Relaxed structures from a DFT study of MoOCl4 adsorbed on bare monoclinic WO3(001)

They can include metastable forms and reference structures, such as a clean host or a free molecule. Learned potentials proposed many of the starting structures, and made any amorphous part.

A slab (Cl4MoO97W32), relaxed in r2SCAN+rVV10 with the first 64 atoms held:
134
Lattice="10.4162 0 0 -0.0416 10.4161 0 0 0 37" pbc="T T F"
O 4.424 1.112 5
O 9.318 1.441 5.007
O 9.612 6.32 5
O 4.089 6.649 5.007
W 4.149 1.048 6.661
W 9.277 1.123 6.662
O 8.126 4.812 6.746
O 2.88 4.854 6.699
W 4.048 6.331 6.662
W 9.336 6.256 6.661
O 2.897 10.02 6.746
O 8.067 10.062 6.699
O 2.665 2.281 6.782
O 5.561 5.127 6.781
O 7.852 7.489 6.782
O 0.332 10.335 6.781
O 7.856 2.3 7.171
O 0.109 2.528 7.24
O 5.28 2.561 7.194
O 0.368 5.108 7.168
O 2.628 7.508 7.171
O 5.297 7.737 7.24
O 0.051 7.769 7.194
O 5.555 10.316 7.168
W 1.564 3.659 7.407
W 6.673 3.763 7.408
W 6.751 8.867 7.407
W 1.444 8.971 7.408
O 9.296 0.739 8.964
O 3.805 1.02 8.976
O 4.067 5.947 8.964
O 8.992 6.228 8.976
O 1.916 3.687 9.095
O 6.723 4.072 9.104
O 7.103 8.895 9.095
O 1.494 9.28 9.104
W 4.215 0.994 10.665
W 9.344 1.102 10.664
O 0.459 2.131 10.727
O 5.624 2.179 10.667
O 8.207 2.538 10.728
O 0.05 4.708 10.725
W 9.402 6.202 10.665
W 4.115 6.31 10.664
O 5.646 7.339 10.727
O 0.395 7.387 10.667
O 2.978 7.746 10.728
O 5.237 9.916 10.725
O 3.039 2.491 11.233
O 5.211 4.751 11.222
O 2.626 5.152 11.223
O 8.226 7.699 11.233
O -0.018 9.959 11.222
O 7.813 10.36 11.223
W 1.601 3.622 11.293
W 6.707 3.693 11.293
O 7.883 5.107 11.284
W 6.788 8.83 11.293
W 1.478 8.902 11.293
O 2.654 10.315 11.284
O 4.554 1.029 12.857
O 9.432 1.367 12.868
O 9.741 6.237 12.857
O 4.203 6.575 12.868
O 6.738 3.25 12.975
O 1.202 3.588 12.987
O 1.509 8.464 12.98
O 6.391 8.79 12.987
W 9.461 0.917 14.55
W 4.155 0.986 14.55
W 4.24 6.122 14.548
O 8.253 9.922 14.546
O 2.719 2.126 14.605
O 3.07 4.715 14.551
O 8.328 4.668 14.612
O 5.75 5.086 14.61
W 9.346 6.187 14.559
O 7.919 7.336 14.637
O 3.095 9.876 14.604
O 0.515 10.293 14.628
O 7.964 2.082 15.107
O 5.29 2.495 15.119
O 0.498 5.126 15.113
O 2.74 7.293 15.112
O 0.076 7.703 15.131
O 5.677 10.336 15.097
O 0.128 2.443 15.18
W 6.82 3.51 15.174
W 1.541 3.612 15.174
O 5.319 7.649 15.179
W 1.597 8.719 15.168
W 6.725 8.827 15.177
O 9.423 0.549 16.721
O 3.855 0.916 16.736
O 4.236 5.743 16.728
O 9.062 6.112 16.771
O 1.97 3.578 16.858
O 6.873 3.884 16.87
O 7.114 8.836 16.87
O 1.679 9.102 16.878
W 9.486 0.849 18.419
W 4.219 0.976 18.423
W 4.276 6.043 18.427
W 9.422 6.181 18.469
O 0.468 7.3 18.469
O 5.671 2.081 18.563
O 8.332 2.331 18.649
O 0.165 4.671 18.619
O 3.104 7.537 18.634
O 0.489 2.017 18.651
O 5.663 7.251 18.663
O 5.329 9.919 18.719
O 8.284 7.582 18.98
O 0.14 9.868 18.987
O 3.113 2.331 19.055
O 5.367 4.675 19.055
O 2.806 5.017 19.075
O 8.042 4.98 19.113
W 1.685 8.722 19.057
O 2.82 10.185 19.133
O 7.993 10.242 19.111
W 6.919 3.511 19.166
W 1.599 3.559 19.157
W 6.799 8.77 19.183
O 1.548 8.345 20.735
O 6.871 3.173 20.818
O 1.33 3.495 20.82
O 6.554 8.672 20.849
Cl 9.849 6.128 21.241
Cl 9.562 9.181 22.212
Cl 2.45 6.111 22.397
Mo 0.731 7.596 22.709
Cl 2.111 9.149 23.613
O 0.063 6.954 24.079

A slab (Cl4MoO97W32), relaxed in r2SCAN+rVV10 with the first 64 atoms held:
134
Lattice="10.4162 0 0 -0.0416 10.4161 0 0 0 37" pbc="T T F"
O 4.424 1.112 5
O 9.318 1.441 5.007
O 9.612 6.32 5
O 4.089 6.649 5.007
W 4.149 1.048 6.661
W 9.277 1.123 6.662
O 8.126 4.812 6.746
O 2.88 4.854 6.699
W 4.048 6.331 6.662
W 9.336 6.256 6.661
O 2.897 10.02 6.746
O 8.067 10.062 6.699
O 2.665 2.281 6.782
O 5.561 5.127 6.781
O 7.852 7.489 6.782
O 0.332 10.335 6.781
O 7.856 2.3 7.171
O 0.109 2.528 7.24
O 5.28 2.561 7.194
O 0.368 5.108 7.168
O 2.628 7.508 7.171
O 5.297 7.737 7.24
O 0.051 7.769 7.194
O 5.555 10.316 7.168
W 1.564 3.659 7.407
W 6.673 3.763 7.408
W 6.751 8.867 7.407
W 1.444 8.971 7.408
O 9.296 0.739 8.964
O 3.805 1.02 8.976
O 4.067 5.947 8.964
O 8.992 6.228 8.976
O 1.916 3.687 9.095
O 6.723 4.072 9.104
O 7.103 8.895 9.095
O 1.494 9.28 9.104
W 4.215 0.994 10.665
W 9.344 1.102 10.664
O 0.459 2.131 10.727
O 5.624 2.179 10.667
O 8.207 2.538 10.728
O 0.05 4.708 10.725
W 9.402 6.202 10.665
W 4.115 6.31 10.664
O 5.646 7.339 10.727
O 0.395 7.387 10.667
O 2.978 7.746 10.728
O 5.237 9.916 10.725
O 3.039 2.491 11.233
O 5.211 4.751 11.222
O 2.626 5.152 11.223
O 8.226 7.699 11.233
O -0.018 9.959 11.222
O 7.813 10.36 11.223
W 1.601 3.622 11.293
W 6.707 3.693 11.293
O 7.883 5.107 11.284
W 6.788 8.83 11.293
W 1.478 8.902 11.293
O 2.654 10.315 11.284
O 4.554 1.029 12.857
O 9.432 1.367 12.868
O 9.741 6.237 12.857
O 4.203 6.575 12.868
O 6.736 3.253 12.976
O 1.206 3.59 12.991
O 1.5 8.465 12.977
O 6.387 8.799 12.987
W 4.148 0.983 14.549
O 3.069 4.713 14.547
W 4.23 6.133 14.55
W 9.333 6.2 14.549
W 9.453 0.926 14.559
O 2.721 2.13 14.616
O 8.321 4.675 14.615
O 5.74 5.088 14.617
O 7.904 7.341 14.601
O 3.088 9.876 14.6
O 8.25 9.93 14.553
O 0.506 10.299 14.65
O 7.967 2.096 15.112
O 5.291 2.49 15.122
O 0.492 5.129 15.109
O 2.731 7.287 15.093
O 0.06 7.702 15.124
O 5.674 10.335 15.112
O 0.138 2.453 15.185
W 6.809 3.519 15.176
W 1.539 3.627 15.166
O 5.314 7.654 15.18
W 1.587 8.72 15.179
W 6.723 8.829 15.174
O 3.841 0.896 16.73
O 4.21 5.768 16.728
O 9.027 6.143 16.74
O 9.417 0.582 16.761
O 1.968 3.625 16.866
O 6.852 3.901 16.872
O 7.147 8.801 16.858
O 1.677 9.061 16.879
W 4.201 0.92 18.417
W 4.294 6.086 18.424
W 9.379 6.147 18.43
W 9.518 0.892 18.467
O 0.524 2.063 18.511
O 5.642 2.071 18.591
O 8.305 2.358 18.61
O 0.146 4.683 18.621
O 0.433 7.257 18.626
O 5.69 7.255 18.61
O 5.336 9.896 18.649
O 3.104 7.525 18.718
O 3.105 2.345 19.006
O 0.154 9.873 18.981
W 1.647 3.57 19.057
O 5.351 4.694 19.064
O 2.798 5.023 19.084
O 8.042 4.987 19.136
O 8.301 7.553 19.057
O 2.825 10.185 19.145
O 7.98 10.234 19.065
W 6.885 3.487 19.155
W 1.652 8.699 19.184
W 6.832 8.783 19.169
O 1.303 3.416 20.741
O 6.847 3.157 20.807
O 1.586 8.418 20.845
O 6.531 8.711 20.827
Cl 9.522 1.27 21.247
Cl 2.141 1.06 22.288
Cl 9.44 4.322 22.315
Mo 0.522 2.629 22.712
Cl 2.03 4.053 23.626
O 10.27 1.986 24.082

A slab (Cl4MoO97W32), relaxed in r2SCAN+rVV10 with the first 64 atoms held:
134
Lattice="10.4162 0 0 -0.0416 10.4161 0 0 0 37" pbc="T T F"
O 4.424 1.112 5
O 9.318 1.441 5.007
O 9.612 6.32 5
O 4.089 6.649 5.007
W 4.149 1.048 6.661
W 9.277 1.123 6.662
O 8.126 4.812 6.746
O 2.88 4.854 6.699
W 4.048 6.331 6.662
W 9.336 6.256 6.661
O 2.897 10.02 6.746
O 8.067 10.062 6.699
O 2.665 2.281 6.782
O 5.561 5.127 6.781
O 7.852 7.489 6.782
O 0.332 10.335 6.781
O 7.856 2.3 7.171
O 0.109 2.528 7.24
O 5.28 2.561 7.194
O 0.368 5.108 7.168
O 2.628 7.508 7.171
O 5.297 7.737 7.24
O 0.051 7.769 7.194
O 5.555 10.316 7.168
W 1.564 3.659 7.407
W 6.673 3.763 7.408
W 6.751 8.867 7.407
W 1.444 8.971 7.408
O 9.296 0.739 8.964
O 3.805 1.02 8.976
O 4.067 5.947 8.964
O 8.992 6.228 8.976
O 1.916 3.687 9.095
O 6.723 4.072 9.104
O 7.103 8.895 9.095
O 1.494 9.28 9.104
W 4.215 0.994 10.665
W 9.344 1.102 10.664
O 0.459 2.131 10.727
O 5.624 2.179 10.667
O 8.207 2.538 10.728
O 0.05 4.708 10.725
W 9.402 6.202 10.665
W 4.115 6.31 10.664
O 5.646 7.339 10.727
O 0.395 7.387 10.667
O 2.978 7.746 10.728
O 5.237 9.916 10.725
O 3.039 2.491 11.233
O 5.211 4.751 11.222
O 2.626 5.152 11.223
O 8.226 7.699 11.233
O -0.018 9.959 11.222
O 7.813 10.36 11.223
W 1.601 3.622 11.293
W 6.707 3.693 11.293
O 7.883 5.107 11.284
W 6.788 8.83 11.293
W 1.478 8.902 11.293
O 2.654 10.315 11.284
O 4.554 1.029 12.857
O 9.432 1.367 12.868
O 9.741 6.237 12.857
O 4.203 6.575 12.868
O 6.735 3.254 12.977
O 1.206 3.59 12.991
O 1.5 8.465 12.977
O 6.387 8.799 12.987
W 4.149 0.983 14.55
O 3.068 4.714 14.547
W 9.335 6.2 14.55
W 9.451 0.928 14.56
O 2.721 2.13 14.618
O 8.32 4.676 14.615
O 5.739 5.09 14.618
W 4.228 6.135 14.55
O 7.905 7.342 14.603
O 3.087 9.877 14.6
O 8.249 9.931 14.553
O 0.505 10.3 14.652
O 7.967 2.097 15.111
O 5.291 2.49 15.122
O 0.492 5.129 15.108
O 2.73 7.289 15.093
O 0.06 7.702 15.124
O 5.673 10.335 15.112
O 0.137 2.454 15.185
W 6.807 3.522 15.176
W 1.539 3.626 15.167
O 5.314 7.654 15.18
W 1.586 8.723 15.179
W 6.724 8.828 15.175
O 3.841 0.895 16.73
O 4.206 5.77 16.728
O 9.028 6.143 16.74
O 9.413 0.584 16.762
O 1.966 3.626 16.867
O 6.85 3.903 16.872
O 7.146 8.801 16.859
O 1.676 9.062 16.88
W 4.203 0.917 18.417
W 4.29 6.087 18.424
W 9.381 6.145 18.43
W 9.513 0.894 18.468
O 0.518 2.067 18.512
O 5.636 2.074 18.593
O 8.3 2.36 18.609
O 0.143 4.685 18.62
O 0.429 7.262 18.627
O 5.686 7.257 18.61
O 5.335 9.896 18.646
O 3.1 7.528 18.719
O 3.101 2.346 19.009
O 0.151 9.878 18.983
W 1.65 3.567 19.059
O 5.347 4.697 19.063
O 2.793 5.026 19.085
O 8.038 4.99 19.137
O 8.298 7.552 19.061
O 2.822 10.189 19.148
O 7.976 10.236 19.066
W 6.883 3.491 19.155
W 1.65 8.703 19.186
W 6.834 8.779 19.17
O 1.299 3.419 20.742
O 6.843 3.161 20.807
O 1.582 8.42 20.847
O 6.527 8.711 20.827
Cl 9.511 1.279 21.247
Cl 2.123 1.068 22.306
Cl 9.429 4.338 22.301
Mo 0.506 2.643 22.713
Cl 2.013 4.067 23.627
O 10.245 2.009 24.082

A slab (Cl4MoO97W32), relaxed in r2SCAN+rVV10 with the first 64 atoms held:
134
Lattice="10.4162 0 0 -0.0416 10.4161 0 0 0 37" pbc="T T F"
O 4.424 1.112 5
O 9.318 1.441 5.007
O 9.612 6.32 5
O 4.089 6.649 5.007
W 4.149 1.048 6.661
W 9.277 1.123 6.662
O 8.126 4.812 6.746
O 2.88 4.854 6.699
W 4.048 6.331 6.662
W 9.336 6.256 6.661
O 2.897 10.02 6.746
O 8.067 10.062 6.699
O 2.665 2.281 6.782
O 5.561 5.127 6.781
O 7.852 7.489 6.782
O 0.332 10.335 6.781
O 7.856 2.3 7.171
O 0.109 2.528 7.24
O 5.28 2.561 7.194
O 0.368 5.108 7.168
O 2.628 7.508 7.171
O 5.297 7.737 7.24
O 0.051 7.769 7.194
O 5.555 10.316 7.168
W 1.564 3.659 7.407
W 6.673 3.763 7.408
W 6.751 8.867 7.407
W 1.444 8.971 7.408
O 9.296 0.739 8.964
O 3.805 1.02 8.976
O 4.067 5.947 8.964
O 8.992 6.228 8.976
O 1.916 3.687 9.095
O 6.723 4.072 9.104
O 7.103 8.895 9.095
O 1.494 9.28 9.104
W 4.215 0.994 10.665
W 9.344 1.102 10.664
O 0.459 2.131 10.727
O 5.624 2.179 10.667
O 8.207 2.538 10.728
O 0.05 4.708 10.725
W 9.402 6.202 10.665
W 4.115 6.31 10.664
O 5.646 7.339 10.727
O 0.395 7.387 10.667
O 2.978 7.746 10.728
O 5.237 9.916 10.725
O 3.039 2.491 11.233
O 5.211 4.751 11.222
O 2.626 5.152 11.223
O 8.226 7.699 11.233
O -0.018 9.959 11.222
O 7.813 10.36 11.223
W 1.601 3.622 11.293
W 6.707 3.693 11.293
O 7.883 5.107 11.284
W 6.788 8.83 11.293
W 1.478 8.902 11.293
O 2.654 10.315 11.284
O 4.554 1.029 12.857
O 9.432 1.367 12.868
O 9.741 6.237 12.857
O 4.203 6.575 12.868
O 6.74 3.258 12.977
O 1.206 3.59 12.991
O 1.503 8.466 12.977
O 6.39 8.794 12.987
W 4.155 0.983 14.55
O 8.252 9.922 14.539
W 9.45 0.921 14.55
O 2.717 2.12 14.604
O 3.072 4.711 14.555
O 8.328 4.676 14.642
O 5.743 5.091 14.625
W 4.229 6.132 14.551
W 9.347 6.199 14.56
O 7.913 7.335 14.62
O 3.093 9.874 14.603
O 0.507 10.299 14.642
O 7.96 2.087 15.101
O 5.286 2.494 15.11
O 0.502 5.122 15.118
O 2.735 7.293 15.097
O 0.069 7.702 15.123
O 5.68 10.336 15.108
O 0.127 2.45 15.176
W 6.81 3.518 15.177
W 1.54 3.61 15.162
O 5.32 7.656 15.18
W 1.593 8.728 15.18
W 6.729 8.826 15.177
O 9.399 0.566 16.731
O 3.851 0.902 16.731
O 4.21 5.796 16.721
O 9.074 6.159 16.784
O 1.972 3.56 16.859
O 6.841 3.861 16.88
O 7.157 8.82 16.862
O 1.669 9.087 16.88
W 4.219 0.883 18.419
W 9.475 0.873 18.428
W 4.276 6.104 18.419
O 0.16 4.644 18.522
W 9.433 6.104 18.481
O 0.477 2.039 18.613
O 5.62 2.083 18.624
O 0.456 7.29 18.599
O 5.691 7.266 18.596
O 5.347 9.896 18.629
O 8.299 2.333 18.7
O 3.11 7.554 18.75
O 2.771 5.031 18.988
O 0.122 9.905 19.035
O 3.098 2.336 19.056
W 1.674 3.538 19.054
O 5.326 4.712 19.065
O 8.004 4.977 19.067
O 8.308 7.56 19.066
O 2.812 10.208 19.141
O 7.982 10.247 19.117
W 6.853 3.503 19.172
W 1.633 8.709 19.188
W 6.865 8.737 19.176
O 1.322 3.596 20.744
O 6.8 3.229 20.835
O 6.514 8.676 20.825
O 1.571 8.46 20.852
Cl 9.864 6.023 21.282
Cl 2.543 5.816 22.238
Cl 9.422 3.019 22.432
Mo 0.721 4.507 22.73
Cl 2.046 2.899 23.627
O 0.201 5.264 24.105
